Relaxed structures from a DFT study of these cases:
- a single Cu adatom on 4H-SiC(0001), with one H on each top Si atom
- a 2-atom Cu cluster on 4H-SiC(0001), with one H on each top Si atom
- a 3-atom Cu cluster on 4H-SiC(0001), with one H on each top Si atom
- a 4-atom Cu cluster on 4H-SiC(0001), with one H on each top Si atom
- a 5-atom Cu cluster on 4H-SiC(0001), with one H on each top Si atom
- a 6-atom Cu cluster on 4H-SiC(0001), with one H on each top Si atom

They can include metastable forms and reference structures, such as a clean host or a free molecule. Learned potentials proposed many of the starting structures, and made any amorphous part.

A slab (C48Cu5H24Si48, net moment 1 μB), relaxed in r2SCAN+rVV10 with the first 36 atoms held:
125
Lattice="10.6518 0 0 -5.3259 9.2248 0 0 0 29.3" pbc="T T F"
H 0 0 2
H 5.326 0 2
H 2.663 1.537 2
H 7.989 1.537 2
H 0 3.075 2
H 5.326 3.075 2
H -2.663 4.612 2
H 2.663 4.612 2
H 0 6.15 2
H 5.326 6.15 2
H -2.663 7.687 2
H 2.663 7.687 2
C 0 0 3.098
C 5.326 0 3.098
C 2.663 1.537 3.098
C 7.989 1.537 3.098
C 0 3.075 3.098
C 5.326 3.075 3.098
C -2.663 4.612 3.098
C 2.663 4.612 3.098
C 0 6.15 3.098
C 5.326 6.15 3.098
C -2.663 7.687 3.098
C 2.663 7.687 3.098
Si 3.551 0 3.729
Si 8.876 0 3.729
Si 0.888 1.537 3.729
Si 6.214 1.537 3.729
Si -1.775 3.075 3.729
Si 3.551 3.075 3.729
Si 0.888 4.612 3.729
Si 6.214 4.612 3.729
Si -1.775 6.15 3.729
Si 3.551 6.15 3.729
Si -4.438 7.687 3.729
Si 0.888 7.687 3.729
C 3.55 -0.001 5.615
C 8.876 0 5.615
C 0.887 1.537 5.615
C 6.214 1.538 5.616
C -1.775 3.075 5.617
C 3.551 3.075 5.615
C 0.888 4.612 5.616
C 6.214 4.612 5.617
C -1.776 6.149 5.617
C 3.551 6.149 5.616
C -4.439 7.686 5.616
C 0.888 7.686 5.614
Si 10.651 -0.001 6.243
Si 2.662 1.537 6.241
Si 7.989 1.537 6.245
Si 0 3.074 6.244
Si 5.326 3.074 6.243
Si -2.663 4.611 6.247
Si 2.663 4.611 6.244
Si 0 6.149 6.243
Si 5.326 6.149 6.245
Si -2.664 7.686 6.244
Si 2.663 7.686 6.244
Si 0 9.223 6.241
C 2.662 1.536 8.121
C 7.989 1.536 8.127
C 0 3.073 8.124
C 5.325 3.074 8.126
C 2.663 4.611 8.126
C 7.988 4.611 8.131
C 0 6.149 8.124
C 5.326 6.148 8.129
C -2.663 7.685 8.126
C 2.663 7.685 8.123
C 0.001 9.223 8.12
C 5.324 9.223 8.124
Si 1.773 0 8.754
Si -0.887 1.536 8.762
Si 4.436 1.532 8.751
Si 1.774 3.073 8.76
Si 7.099 3.071 8.762
Si -0.886 4.61 8.761
Si 4.437 4.611 8.761
Si 1.776 6.148 8.759
Si 7.1 6.149 8.766
Si -0.886 7.686 8.756
Si 4.437 7.686 8.761
Si 1.775 9.222 8.759
C 1.773 0.002 10.644
C 4.435 1.529 10.639
C 1.776 3.072 10.65
C -0.882 4.611 10.647
C 1.779 6.148 10.648
C 4.436 7.687 10.649
C 1.775 9.22 10.647
C -0.888 1.537 10.652
C 7.097 3.07 10.66
C 4.439 4.612 10.658
C -3.55 6.153 10.668
C -0.883 7.687 10.651
Si 5.318 3.067 11.237
Si -2.656 7.694 11.241
Si 5.33 0 11.266
Si 2.662 1.537 11.264
Si 7.989 1.53 11.273
Si 0.001 3.075 11.275
Si -2.654 4.61 11.28
Si 2.659 4.61 11.272
Si 0.005 6.146 11.268
Si 5.322 6.154 11.283
Si 2.663 7.685 11.27
Si 5.324 9.224 11.269
H 5.324 0.008 12.755
H 2.671 1.529 12.752
H 7.979 1.533 12.768
H 5.119 2.981 12.77
H -0.002 3.08 12.764
H -2.641 4.593 12.776
H 2.659 4.611 12.759
H -0.005 6.157 12.764
H 5.31 6.16 12.77
H 2.661 7.687 12.757
H -2.691 7.886 12.777
H -5.319 9.221 12.756
Cu 6.253 3.328 13.909
Cu -2.24 6.742 13.873
Cu 7.18 5.137 15.033
Cu 8.272 3.079 15.051
Cu -1.14 5.106 15.111

A slab (C48Cu5H24Si48, net moment 1 μB), relaxed in r2SCAN+rVV10 with the first 36 atoms held:
125
Lattice="10.6518 0 0 -5.3259 9.2248 0 0 0 29.3" pbc="T T F"
H 0 0 2
H 5.326 0 2
H 2.663 1.537 2
H 7.989 1.537 2
H 0 3.075 2
H 5.326 3.075 2
H -2.663 4.612 2
H 2.663 4.612 2
H 0 6.15 2
H 5.326 6.15 2
H -2.663 7.687 2
H 2.663 7.687 2
C 0 0 3.098
C 5.326 0 3.098
C 2.663 1.537 3.098
C 7.989 1.537 3.098
C 0 3.075 3.098
C 5.326 3.075 3.098
C -2.663 4.612 3.098
C 2.663 4.612 3.098
C 0 6.15 3.098
C 5.326 6.15 3.098
C -2.663 7.687 3.098
C 2.663 7.687 3.098
Si 3.551 0 3.729
Si 8.876 0 3.729
Si 0.888 1.537 3.729
Si 6.214 1.537 3.729
Si -1.775 3.075 3.729
Si 3.551 3.075 3.729
Si 0.888 4.612 3.729
Si 6.214 4.612 3.729
Si -1.775 6.15 3.729
Si 3.551 6.15 3.729
Si -4.438 7.687 3.729
Si 0.888 7.687 3.729
C 3.552 0 5.618
C 0.887 1.537 5.614
C 6.212 1.536 5.618
C 3.55 3.076 5.616
C 8.876 3.073 5.617
C 0.887 4.613 5.618
C 6.213 4.612 5.613
C -1.773 6.149 5.618
C 3.55 6.151 5.618
C -4.436 7.686 5.617
C 0.888 7.687 5.618
C 3.55 9.223 5.618
Si 2.662 1.537 6.242
Si 7.987 1.534 6.246
Si 0 3.073 6.242
Si 5.325 3.075 6.242
Si 2.662 4.613 6.246
Si 7.988 4.611 6.241
Si 5.326 6.148 6.242
Si 0.001 6.15 6.249
Si -2.661 7.686 6.245
Si 2.66 7.686 6.249
Si -5.326 9.224 6.242
Si 0 9.222 6.25
C 0 0 8.122
C 2.66 1.537 8.122
C 7.987 1.533 8.131
C 0 3.072 8.123
C 5.324 3.075 8.122
C 2.661 4.612 8.132
C 7.986 4.61 8.122
C 0.001 6.149 8.137
C 5.326 6.147 8.123
C -2.661 7.685 8.131
C 2.66 7.685 8.137
C 0 9.221 8.139
Si 4.434 1.54 8.755
Si 9.763 1.535 8.759
Si 1.774 3.073 8.761
Si 7.098 3.072 8.758
Si -0.891 4.608 8.755
Si 4.437 4.61 8.761
Si 1.775 6.146 8.777
Si 7.1 6.146 8.758
Si -0.888 7.683 8.775
Si 4.44 7.685 8.755
Si -3.551 9.223 8.758
Si 1.775 9.221 8.775
C 1.774 0.002 10.647
C 4.43 1.548 10.634
C 9.763 1.536 10.65
C 7.098 3.075 10.647
C -0.89 4.611 10.633
C 7.101 6.147 10.649
C 4.437 7.687 10.633
C 7.099 0.002 10.685
C 1.771 3.074 10.654
C 4.438 4.614 10.654
C 1.779 6.141 10.689
C -0.891 7.689 10.686
Si 5.312 0.023 11.289
Si 2.663 1.538 11.264
Si 7.993 1.55 11.275
Si -0.006 3.076 11.26
Si 5.324 3.075 11.264
Si -2.662 4.61 11.26
Si 2.669 4.599 11.282
Si 0.002 6.146 11.299
Si 5.326 6.154 11.26
Si -2.678 7.688 11.274
Si 2.663 7.684 11.302
Si 5.325 9.222 11.26
H 5.247 0.133 12.773
H 2.672 1.532 12.755
H 8 1.565 12.768
H -0.016 3.087 12.752
H 5.324 3.062 12.755
H -2.654 4.604 12.751
H 2.672 4.594 12.774
H -0.29 5.607 12.786
H 5.322 6.168 12.751
H -2.697 7.689 12.768
H 3.292 7.677 12.786
H 5.325 9.213 12.751
Cu -0.043 6.896 13.608
Cu 2.053 8.083 13.614
Cu -1.479 7.202 15.416
Cu 0.526 8.325 15.354
Cu 7.868 0.2 15.455

A slab (C48Cu5H24Si48, net moment 1 μB), relaxed in r2SCAN+rVV10 with the first 36 atoms held:
125
Lattice="10.6518 0 0 -5.3259 9.2248 0 0 0 29.3" pbc="T T F"
H 0 0 2
H 5.326 0 2
H 2.663 1.537 2
H 7.989 1.537 2
H 0 3.075 2
H 5.326 3.075 2
H -2.663 4.612 2
H 2.663 4.612 2
H 0 6.15 2
H 5.326 6.15 2
H -2.663 7.687 2
H 2.663 7.687 2
C 0 0 3.098
C 5.326 0 3.098
C 2.663 1.537 3.098
C 7.989 1.537 3.098
C 0 3.075 3.098
C 5.326 3.075 3.098
C -2.663 4.612 3.098
C 2.663 4.612 3.098
C 0 6.15 3.098
C 5.326 6.15 3.098
C -2.663 7.687 3.098
C 2.663 7.687 3.098
Si 3.551 0 3.729
Si 8.876 0 3.729
Si 0.888 1.537 3.729
Si 6.214 1.537 3.729
Si -1.775 3.075 3.729
Si 3.551 3.075 3.729
Si 0.888 4.612 3.729
Si 6.214 4.612 3.729
Si -1.775 6.15 3.729
Si 3.551 6.15 3.729
Si -4.438 7.687 3.729
Si 0.888 7.687 3.729
C 3.55 0 5.62
C 8.88 0 5.619
C 0.888 1.537 5.619
C 6.215 1.537 5.613
C -1.776 3.077 5.617
C 3.549 3.072 5.618
C 0.887 4.613 5.614
C 6.213 4.612 5.614
C 3.551 6.148 5.617
C -1.777 6.153 5.618
C -4.438 7.688 5.619
C 0.89 7.688 5.613
Si 5.328 0 6.242
Si 7.99 1.537 6.243
Si 0 3.076 6.244
Si 5.327 3.073 6.241
Si 2.661 4.609 6.243
Si 7.986 4.615 6.244
Si 5.327 6.149 6.244
Si 0.001 6.151 6.24
Si 2.664 7.687 6.243
Si 0.004 0 6.254
Si 2.661 1.535 6.253
Si -2.665 7.689 6.253
C 0.005 0 8.147
C 5.33 0 8.119
C 2.661 1.535 8.143
C 7.991 1.537 8.124
C -0.001 3.078 8.126
C 5.327 3.071 8.12
C 2.659 4.607 8.125
C 7.984 4.617 8.126
C 5.325 6.146 8.127
C 0.002 6.153 8.119
C -2.665 7.689 8.145
C 2.665 7.687 8.124
Si 1.781 -0.001 8.799
Si 7.104 0 8.76
Si -0.888 1.543 8.762
Si 4.443 1.533 8.759
Si 1.771 3.073 8.772
Si 7.102 3.074 8.756
Si -0.892 4.62 8.75
Si 4.434 4.604 8.75
Si 1.777 6.149 8.755
Si 7.096 6.151 8.774
Si -0.882 7.691 8.759
Si 4.438 7.681 8.763
C 4.453 1.532 10.64
C 7.104 3.075 10.643
C -0.898 4.629 10.633
C 4.429 4.596 10.632
C 1.779 6.149 10.642
C -0.873 7.692 10.639
C 1.787 -0.001 10.743
C 7.112 0 10.653
C -0.889 1.55 10.651
C 1.764 3.076 10.677
C 7.091 6.148 10.68
C 4.436 7.675 10.654
Si -0.018 3.094 11.249
Si 5.334 -0.001 11.268
Si 10.627 0.001 11.302
Si 7.989 1.542 11.269
Si 2.699 1.567 11.327
Si 5.332 3.071 11.258
Si 2.662 4.616 11.271
Si 7.987 4.606 11.272
Si 5.309 6.132 11.254
Si 0.007 6.154 11.257
Si -2.624 7.656 11.332
Si 2.663 7.683 11.27
H 5.347 3.085 12.748
H 0.025 6.141 12.748
H -2.131 7.089 12.749
H 10.404 0.008 12.791
H 8.006 1.554 12.763
H 3.177 2.111 12.752
H -0.162 3.33 12.769
H 2.671 4.642 12.761
H 7.996 4.579 12.763
H 5.132 5.833 12.768
H 2.678 7.671 12.763
H 0.014 9.224 12.759
Cu 2.223 1.215 13.641
Cu -3.067 8.015 13.627
Cu 5.443 7.075 13.794
Cu 0.091 2.129 13.909
Cu -4.789 9.198 14.646

A slab (C48Cu5H24Si48, net moment 1 μB), relaxed in r2SCAN+rVV10 with the first 36 atoms held:
125
Lattice="10.6518 0 0 -5.3259 9.2248 0 0 0 29.3" pbc="T T F"
H 0 0 2
H 5.326 0 2
H 2.663 1.537 2
H 7.989 1.537 2
H 0 3.075 2
H 5.326 3.075 2
H -2.663 4.612 2
H 2.663 4.612 2
H 0 6.15 2
H 5.326 6.15 2
H -2.663 7.687 2
H 2.663 7.687 2
C 0 0 3.098
C 5.326 0 3.098
C 2.663 1.537 3.098
C 7.989 1.537 3.098
C 0 3.075 3.098
C 5.326 3.075 3.098
C -2.663 4.612 3.098
C 2.663 4.612 3.098
C 0 6.15 3.098
C 5.326 6.15 3.098
C -2.663 7.687 3.098
C 2.663 7.687 3.098
Si 3.551 0 3.729
Si 8.876 0 3.729
Si 0.888 1.537 3.729
Si 6.214 1.537 3.729
Si -1.775 3.075 3.729
Si 3.551 3.075 3.729
Si 0.888 4.612 3.729
Si 6.214 4.612 3.729
Si -1.775 6.15 3.729
Si 3.551 6.15 3.729
Si -4.438 7.687 3.729
Si 0.888 7.687 3.729
C 3.549 0.003 5.62
C 8.877 -0.001 5.612
C 0.891 1.537 5.62
C 6.213 1.538 5.617
C -1.772 3.075 5.616
C 3.551 3.075 5.62
C 0.889 4.612 5.617
C 6.213 4.61 5.618
C 3.55 6.148 5.618
C -1.776 6.15 5.612
C 0.887 7.69 5.616
C 6.213 7.685 5.615
Si 5.324 0.003 6.247
Si 7.99 1.537 6.239
Si 0.004 3.074 6.247
Si -2.662 4.613 6.241
Si 5.325 6.147 6.246
Si -0.001 6.15 6.239
Si -2.664 7.686 6.241
Si 2.663 7.688 6.241
Si 5.326 9.223 6.241
Si 2.665 1.541 6.258
Si 5.324 3.073 6.251
Si 2.663 4.61 6.251
C 5.324 0.003 8.134
C 7.99 1.536 8.117
C 0.004 3.074 8.134
C 5.325 3.074 8.139
C -2.662 4.613 8.121
C 2.663 4.611 8.139
C -0.001 6.15 8.117
C 5.324 6.146 8.13
C -2.664 7.685 8.12
C 2.664 7.688 8.121
C 5.325 9.222 8.12
C 2.667 1.544 8.156
Si 7.104 0 8.753
Si 4.446 1.539 8.792
Si 9.764 1.532 8.753
Si 1.773 3.082 8.793
Si 7.107 3.073 8.754
Si -0.888 4.614 8.753
Si 4.438 4.611 8.776
Si -3.551 6.149 8.76
Si 1.771 6.154 8.754
Si -0.891 7.684 8.753
Si 4.438 7.686 8.76
Si -3.553 9.22 8.758
C 7.106 0.001 10.642
C 9.762 1.527 10.641
C 7.112 3.073 10.632
C -0.888 4.617 10.642
C 1.769 6.157 10.632
C -0.895 7.68 10.641
C -3.556 9.214 10.632
C 4.453 1.534 10.727
C 1.766 3.086 10.727
C 4.441 4.616 10.673
C 7.1 6.147 10.652
C 4.437 7.685 10.651
Si 2.649 1.513 11.321
Si 7.988 1.538 11.26
Si -0.037 3.069 11.264
Si 5.35 3.103 11.315
Si -2.661 4.61 11.26
Si 2.676 4.647 11.315
Si 0.001 6.149 11.259
Si 5.33 6.156 11.279
Si -2.668 7.687 11.264
Si 2.661 7.688 11.26
Si -5.323 9.22 11.265
Si 0.014 9.189 11.264
H 0.005 0.012 12.758
H 2.519 1.286 12.804
H 7.987 1.539 12.752
H -0.36 3.087 12.774
H 5.878 3.456 12.773
H -2.648 4.602 12.75
H 2.716 5.28 12.773
H 0.003 6.148 12.752
H 5.332 6.16 12.77
H -2.654 7.697 12.758
H 2.647 7.694 12.75
H 0.192 8.917 12.774
Cu 4.748 2.744 13.625
Cu 2.666 3.946 13.625
Cu 4.515 0.434 13.905
Cu 0.782 2.591 13.909
Cu 2.854 1.868 14.671

A slab (C48Cu5H24Si48, net moment 1 μB), relaxed in r2SCAN+rVV10 with the first 36 atoms held:
125
Lattice="10.6518 0 0 -5.3259 9.2248 0 0 0 29.3" pbc="T T F"
H 0 0 2
H 5.326 0 2
H 2.663 1.537 2
H 7.989 1.537 2
H 0 3.075 2
H 5.326 3.075 2
H -2.663 4.612 2
H 2.663 4.612 2
H 0 6.15 2
H 5.326 6.15 2
H -2.663 7.687 2
H 2.663 7.687 2
C 0 0 3.098
C 5.326 0 3.098
C 2.663 1.537 3.098
C 7.989 1.537 3.098
C 0 3.075 3.098
C 5.326 3.075 3.098
C -2.663 4.612 3.098
C 2.663 4.612 3.098
C 0 6.15 3.098
C 5.326 6.15 3.098
C -2.663 7.687 3.098
C 2.663 7.687 3.098
Si 3.551 0 3.729
Si 8.876 0 3.729
Si 0.888 1.537 3.729
Si 6.214 1.537 3.729
Si -1.775 3.075 3.729
Si 3.551 3.075 3.729
Si 0.888 4.612 3.729
Si 6.214 4.612 3.729
Si -1.775 6.15 3.729
Si 3.551 6.15 3.729
Si -4.438 7.687 3.729
Si 0.888 7.687 3.729
C 3.55 0.001 5.619
C 8.879 0 5.615
C 0.89 1.537 5.619
C 6.212 1.539 5.615
C -1.773 3.076 5.616
C 3.55 3.074 5.62
C 0.89 4.612 5.615
C 6.213 4.611 5.619
C 3.551 6.148 5.619
C -1.776 6.151 5.615
C 0.888 7.689 5.616
C 6.213 7.685 5.617
Si 0.004 -0.001 6.246
Si 5.325 0.004 6.245
Si 7.988 1.539 6.238
Si 0.004 3.076 6.244
Si -2.663 4.614 6.242
Si 0.002 6.15 6.238
Si 5.325 6.148 6.249
Si -2.664 7.69 6.246
Si 2.665 7.688 6.242
Si 2.664 1.538 6.256
Si 5.324 3.075 6.251
Si 2.665 4.61 6.251
C 0.005 0 8.13
C 5.325 0.005 8.128
C 2.664 1.539 8.146
C 7.986 1.539 8.116
C 0.005 3.076 8.127
C 5.323 3.074 8.139
C -2.663 4.615 8.123
C 2.664 4.61 8.138
C 0.003 6.148 8.116
C 5.325 6.149 8.136
C -2.665 7.691 8.13
C 2.666 7.689 8.124
Si 9.761 1.538 8.738
Si -0.885 7.685 8.739
Si 1.78 0.006 8.787
Si 7.104 0.002 8.751
Si 4.434 1.539 8.789
Si 1.779 3.073 8.788
Si 7.103 3.077 8.756
Si -0.887 4.615 8.751
Si 4.438 4.611 8.781
Si -3.55 6.151 8.763
Si 1.777 6.152 8.757
Si 4.44 7.689 8.764
C 7.108 0.002 10.645
C 9.756 1.537 10.622
C 7.111 3.079 10.64
C -0.889 4.618 10.645
C 1.774 6.16 10.639
C -0.883 7.68 10.623
C 1.781 0.007 10.689
C 4.444 1.537 10.688
C 1.772 3.079 10.687
C 4.437 4.61 10.684
C -3.55 6.149 10.659
C 4.438 7.688 10.662
Si 0 0.012 11.245
Si -0.008 3.069 11.231
Si -2.652 7.69 11.247
Si 0 9.215 11.23
Si 7.988 1.542 11.251
Si 5.343 3.074 11.297
Si -2.661 4.61 11.267
Si 2.654 4.627 11.297
Si 0.006 6.15 11.251
Si 5.328 6.152 11.285
Si 2.66 7.688 11.267
Si 2.682 1.571 11.452
H 8.021 1.54 12.747
H -0.012 6.176 12.747
H 10.565 0.046 12.787
H 3.27 2.617 12.768
H -0.148 3.118 12.773
H 5.466 3.091 12.779
H -2.652 4.603 12.758
H 2.606 4.743 12.778
H 5.342 6.174 12.775
H -2.577 7.63 12.784
H 2.649 7.691 12.758
H 0.12 9.12 12.773
Cu 0.34 1.634 13.466
Cu -1.386 8.781 13.49
Cu 2.677 1.53 13.733
Cu 3.225 0.26 15.579
Cu 1.282 1.654 15.586

A slab (C48Cu5H24Si48, net moment 1 μB), relaxed in r2SCAN+rVV10 with the first 36 atoms held:
125
Lattice="10.6518 0 0 -5.3259 9.2248 0 0 0 29.3" pbc="T T F"
H 0 0 2
H 5.326 0 2
H 2.663 1.537 2
H 7.989 1.537 2
H 0 3.075 2
H 5.326 3.075 2
H -2.663 4.612 2
H 2.663 4.612 2
H 0 6.15 2
H 5.326 6.15 2
H -2.663 7.687 2
H 2.663 7.687 2
C 0 0 3.098
C 5.326 0 3.098
C 2.663 1.537 3.098
C 7.989 1.537 3.098
C 0 3.075 3.098
C 5.326 3.075 3.098
C -2.663 4.612 3.098
C 2.663 4.612 3.098
C 0 6.15 3.098
C 5.326 6.15 3.098
C -2.663 7.687 3.098
C 2.663 7.687 3.098
Si 3.551 0 3.729
Si 8.876 0 3.729
Si 0.888 1.537 3.729
Si 6.214 1.537 3.729
Si -1.775 3.075 3.729
Si 3.551 3.075 3.729
Si 0.888 4.612 3.729
Si 6.214 4.612 3.729
Si -1.775 6.15 3.729
Si 3.551 6.15 3.729
Si -4.438 7.687 3.729
Si 0.888 7.687 3.729
C 8.878 0 5.617
C 0.888 1.538 5.617
C 6.213 1.536 5.615
C -1.777 3.076 5.615
C 3.55 3.075 5.616
C 0.887 4.613 5.616
C 6.214 4.612 5.617
C -1.775 6.151 5.62
C 3.552 6.15 5.616
C -4.437 7.687 5.618
C 0.889 7.687 5.618
C -1.776 9.224 5.618
Si 0.003 0 6.246
Si 2.664 1.537 6.245
Si 7.989 1.538 6.242
Si -0.002 3.076 6.242
Si 5.326 3.074 6.244
Si -2.663 4.614 6.246
Si 2.663 4.614 6.243
Si 0.001 6.15 6.249
Si 5.327 6.15 6.246
Si 2.665 7.687 6.245
Si 0 9.223 6.245
Si -2.663 7.688 6.25
C 0.005 0 8.133
C 2.664 1.539 8.129
C 7.989 1.538 8.123
C -0.005 3.076 8.122
C 5.327 3.073 8.126
C -2.664 4.616 8.132
C 2.663 4.613 8.122
C 0.003 6.149 8.135
C 5.326 6.15 8.13
C -2.663 7.688 8.141
C 2.666 7.688 8.129
C -0.001 9.222 8.13
Si 1.78 0.005 8.774
Si 7.101 0.002 8.757
Si 4.44 1.538 8.76
Si 9.763 1.536 8.758
Si 1.772 3.082 8.753
Si 7.103 3.076 8.759
Si -0.888 4.612 8.763
Si 4.433 4.609 8.761
Si 1.784 6.145 8.769
Si 7.098 6.15 8.77
Si -0.886 7.686 8.771
Si 4.44 7.688 8.762
C 7.096 0.009 10.645
C 9.76 1.529 10.645
C 1.759 3.08 10.629
C 7.11 3.077 10.647
C 4.436 4.602 10.642
C 1.783 0.01 10.684
C 4.44 1.541 10.658
C -0.887 4.611 10.662
C 1.791 6.15 10.662
C 7.097 6.152 10.674
C -0.885 7.684 10.672
C 4.441 7.688 10.66
Si 2.665 1.578 11.244
Si 5.305 6.134 11.246
Si -0.003 0.004 11.28
Si 5.328 0.003 11.276
Si 7.989 1.539 11.265
Si -0.003 3.064 11.265
Si 5.335 3.08 11.265
Si -2.662 4.609 11.279
Si 0.019 6.137 11.258
Si -2.66 7.688 11.293
Si 2.66 7.7 11.258
Si 2.663 4.588 11.409
H 5.336 0.006 12.768
H 10.633 0.004 12.771
H 7.989 1.534 12.756
H 2.666 1.623 12.802
H -0.024 3.029 12.757
H 5.35 3.069 12.761
H 7.987 4.601 12.77
H 0.031 6.116 12.812
H 5.274 6.112 12.812
H -2.658 7.683 12.784
H 2.659 7.745 12.76
Cu 2.789 3.233 13.452
Cu 1.444 5.302 13.489
Cu 3.866 5.437 13.554
H 2.686 2.911 15.099
Cu 2.54 6.754 15.051
Cu 2.66 4.484 15.392

A slab (C48Cu5H24Si48, net moment 1 μB), relaxed in PBEsol with the first 36 atoms held:
125
Lattice="10.6518 0 0 -5.3259 9.2248 0 0 0 29.3" pbc="T T F"
H 0 0 2
H 5.326 0 2
H 2.663 1.537 2
H 7.989 1.537 2
H 0 3.075 2
H 5.326 3.075 2
H -2.663 4.612 2
H 2.663 4.612 2
H 0 6.15 2
H 5.326 6.15 2
H -2.663 7.687 2
H 2.663 7.687 2
C 0 0 3.098
C 5.326 0 3.098
C 2.663 1.537 3.098
C 7.989 1.537 3.098
C 0 3.075 3.098
C 5.326 3.075 3.098
C -2.663 4.612 3.098
C 2.663 4.612 3.098
C 0 6.15 3.098
C 5.326 6.15 3.098
C -2.663 7.687 3.098
C 2.663 7.687 3.098
Si 3.551 0 3.729
Si 8.876 0 3.729
Si 0.888 1.537 3.729
Si 6.214 1.537 3.729
Si -1.775 3.075 3.729
Si 3.551 3.075 3.729
Si 0.888 4.612 3.729
Si 6.214 4.612 3.729
Si -1.775 6.15 3.729
Si 3.551 6.15 3.729
Si -4.438 7.687 3.729
Si 0.888 7.687 3.729
C 3.55 0 5.621
C 8.881 0 5.619
C 0.888 1.537 5.62
C 6.216 1.537 5.613
C -1.776 3.077 5.618
C 3.549 3.071 5.619
C 0.887 4.612 5.615
C 6.213 4.612 5.615
C 3.551 6.147 5.618
C -1.777 6.153 5.619
C -4.438 7.688 5.62
C 0.89 7.687 5.614
Si 5.329 -0.001 6.243
Si 7.99 1.537 6.244
Si 0.001 3.076 6.245
Si 5.327 3.073 6.242
Si -2.666 4.616 6.246
Si 2.661 4.609 6.246
Si 5.327 6.149 6.246
Si 0.001 6.151 6.242
Si 2.664 7.687 6.244
Si 0.005 0 6.256
Si 2.66 1.535 6.255
Si -2.666 7.689 6.255
C 0.006 0 8.15
C 5.331 0 8.122
C 2.661 1.535 8.148
C 7.99 1.537 8.126
C 0 3.078 8.129
C 5.328 3.072 8.123
C 2.659 4.607 8.13
C 7.984 4.617 8.13
C 5.327 6.146 8.13
C 0.002 6.152 8.123
C -2.666 7.689 8.148
C 2.664 7.687 8.126
Si 1.78 0 8.804
Si 7.104 -0.001 8.764
Si -0.889 1.543 8.763
Si 4.444 1.534 8.761
Si 1.771 3.073 8.778
Si 7.103 3.074 8.76
Si -0.891 4.619 8.754
Si 4.435 4.605 8.754
Si 1.777 6.15 8.759
Si 7.096 6.151 8.779
Si -0.882 7.691 8.761
Si 4.437 7.681 8.763
C 4.453 1.532 10.642
C 7.106 3.075 10.648
C -0.894 4.625 10.638
C 4.432 4.599 10.637
C 1.78 6.149 10.648
C -0.872 7.692 10.641
C 1.788 0 10.749
C 7.111 0 10.66
C -0.89 1.546 10.652
C 1.767 3.077 10.686
C 7.093 6.147 10.688
C 4.436 7.678 10.653
Si 5.332 0 11.272
Si 10.629 -0.001 11.318
Si 7.991 1.542 11.273
Si 2.703 1.569 11.338
Si -0.015 3.086 11.262
Si 5.332 3.071 11.261
Si 2.665 4.618 11.277
Si 7.99 4.606 11.278
Si 5.311 6.138 11.266
Si 0.006 6.154 11.261
Si -2.623 7.655 11.34
Si 2.665 7.683 11.273
H 5.329 0 12.777
H 10.33 0.011 12.84
H 8.024 1.557 12.782
H 3.233 2.162 12.767
H 5.345 3.083 12.765
H -0.218 3.442 12.795
H 2.676 4.643 12.781
H 8.001 4.579 12.782
H 5.083 5.759 12.797
H 0.02 6.143 12.765
H -2.082 7.058 12.765
H 2.695 7.668 12.782
Cu 2.269 1.216 13.606
Cu 0.085 2.095 13.629
Cu 5.427 7.099 13.605
Cu -3.049 7.998 13.605
Cu -4.811 9.209 14.5
